Relaxed structures from a DFT study of the aqueous equilibrium [Cu(SO4)(H2O)2]⁻ ⇌ [Cu(SO4)(OH)]²⁻ + H2O + H⁺; ligand, in any protonation state: sulfate

They can include metastable forms and fragments. Learned potentials proposed many of the starting structures.

A dissolved species (1 Cu, 1 H, 5 O and 1 S atoms, charge -2, singlet), relaxed in B3LYP-D4 in a continuum of water:
8
pbc="F F F"
Cu 1.156 0.668 0.487
O -0.225 -0.55 0.87
S -1.389 -0.827 -0.092
O -2.278 -1.782 0.599
O -0.838 -1.408 -1.335
O -2.082 0.45 -0.368
O 2.504 1.903 0.232
H 3.153 1.547 -0.392

A dissolved species (1 Cu, 1 H, 5 O and 1 S atoms, charge -2, singlet), relaxed in B3LYP-D4 in a continuum of water:
8
pbc="F F F"
Cu -0.436 0.356 1.314
O -0.052 0.972 -0.42
S 0.302 0.04 -1.587
O -0.823 -0.897 -1.796
O 0.502 0.91 -2.763
O 1.54 -0.69 -1.242
O -0.9 -0.146 3.029
H -0.133 -0.546 3.465

A dissolved species (1 Cu, 1 H, 5 O and 1 S atoms, charge -2, singlet), relaxed in B3LYP-D4 in a continuum of water:
8
pbc="F F F"
Cu 0.509 0.265 1.297
O 0.721 0.527 -0.554
S -0.149 -0.178 -1.603
O 0.011 -1.639 -1.438
O 0.346 0.271 -2.92
O -1.555 0.227 -1.393
O 0.427 0.007 3.123
H -0.31 0.52 3.488

A dissolved species (1 Cu, 1 H, 5 O and 1 S atoms, charge -2, singlet), relaxed in B3LYP-D4 in a continuum of water:
8
pbc="F F F"
Cu -0.412 0.505 1.24
O -0.244 -1.862 -1.162
S 0.757 -0.776 -1.219
O 0.97 -0.239 0.203
O 0.286 0.336 -2.073
O 2.07 -1.278 -1.671
O -1.736 1.173 2.339
H -1.691 2.141 2.345

A dissolved species (1 Cu, 1 H, 5 O and 1 S atoms, charge -2, singlet), relaxed in B3LYP-D4 in a continuum of water:
8
pbc="F F F"
Cu -1.032 0.641 -0.661
O -0.336 -0.927 0.11
S 0.988 -0.966 0.886
O 2.088 -0.664 -0.053
O 1.108 -2.333 1.43
O 0.924 0.04 1.968
O -1.782 2.171 -1.369
H -1.957 2.039 -2.313

A dissolved species with 12 outer waters (1 Cu, 25 H, 17 O and 1 S atoms, charge -2, singlet), relaxed in B3LYP-D4 in a continuum of water:
44
pbc="F F F"
Cu -0.364 0.224 1.757
O 0.525 0.329 0.085
S 0.263 -0.661 -1.042
O -0.989 -1.391 -0.748
O 0.138 0.11 -2.295
O 1.412 -1.588 -1.109
O -1.381 0.161 3.311
H -0.976 0.642 4.047
O 3.869 -0.238 -1.686
H 3.09 -0.772 -1.429
H 3.467 0.486 -2.215
O -3.672 0.99 2.256
H -3.707 1.957 2.295
H -2.818 0.742 2.721
O 1.926 -3.081 1.179
H 2.442 -3.859 0.921
H 1.828 -2.556 0.352
O -3.323 0.191 -0.388
H -2.545 -0.404 -0.415
H -3.413 0.473 0.554
O -2.048 1.944 -2.131
H -1.329 1.318 -2.357
H -2.606 1.423 -1.505
O -0.307 -3.448 5.63
H -0.92 -3.812 6.285
H -0.891 -3.093 4.909
O 2.314 1.603 -3.162
H 2.201 2.496 -2.752
H 1.516 1.098 -2.888
O 1.837 4.046 -1.982
H 1.111 3.74 -1.377
H 2.549 4.338 -1.393
O -0.154 3.054 -0.416
H -0.904 2.833 -1.017
H 0.19 2.166 -0.185
O -0.861 -3.409 1.229
H -1.006 -2.725 0.541
H 0.119 -3.423 1.318
O -1.872 -2.456 3.631
H -1.694 -1.476 3.569
H -1.531 -2.815 2.778
O 2.559 1.711 -5.895
H 3.477 1.458 -6.075
H 2.478 1.672 -4.91

A dissolved species with 12 outer waters (1 Cu, 27 H, 18 O and 1 S atoms, charge -2, singlet), relaxed in B3LYP-D4 in a continuum of water:
47
pbc="F F F"
Cu -1.358 -1.939 -0.318
O -1.056 -1.017 -1.944
S 0.291 -0.345 -2.212
O 0.481 0.712 -1.195
O 1.356 -1.355 -2.128
O 0.204 0.24 -3.566
O -1.533 -2.776 1.332
O 2.123 -1.991 0.49
H -2.395 -3.197 1.461
H 1.838 -1.797 -0.428
H 1.626 -2.796 0.768
O -0.94 -0.667 2.85
H 0.039 -0.615 2.847
H -1.173 -1.491 2.33
O -1.951 -0.854 5.39
H -1.523 -1.619 5.801
H -1.562 -0.808 4.481
O 0.707 -4.16 1.483
H -0.197 -3.724 1.437
H 0.659 -4.909 0.871
O 1.882 -0.195 2.525
H 1.606 0.712 2.256
H 1.877 -0.758 1.711
O -1.23 1.368 0.917
H -0.72 1.059 0.138
H -1.2 0.622 1.558
O 4.385 0.544 1.333
H 3.648 0.273 1.922
H 4.916 1.157 1.864
O -0.551 4 -1.358
H -0.792 4.917 -1.555
H -0.911 3.479 -2.116
O -3.287 0.635 -2.312
H -2.549 -0.002 -2.182
H -3.888 0.195 -2.933
O 1.153 2.449 1.908
H 0.255 2.212 1.579
H 1.706 2.49 1.095
O 2.746 2.101 -0.39
H 2.04 1.521 -0.752
H 3.351 1.509 0.107
O -1.773 -0.683 -5.311
H -1.078 -0.384 -4.686
H -2.598 -0.365 -4.914
O -1.524 2.487 -3.463
H -0.829 1.809 -3.598
H -2.267 1.957 -3.096
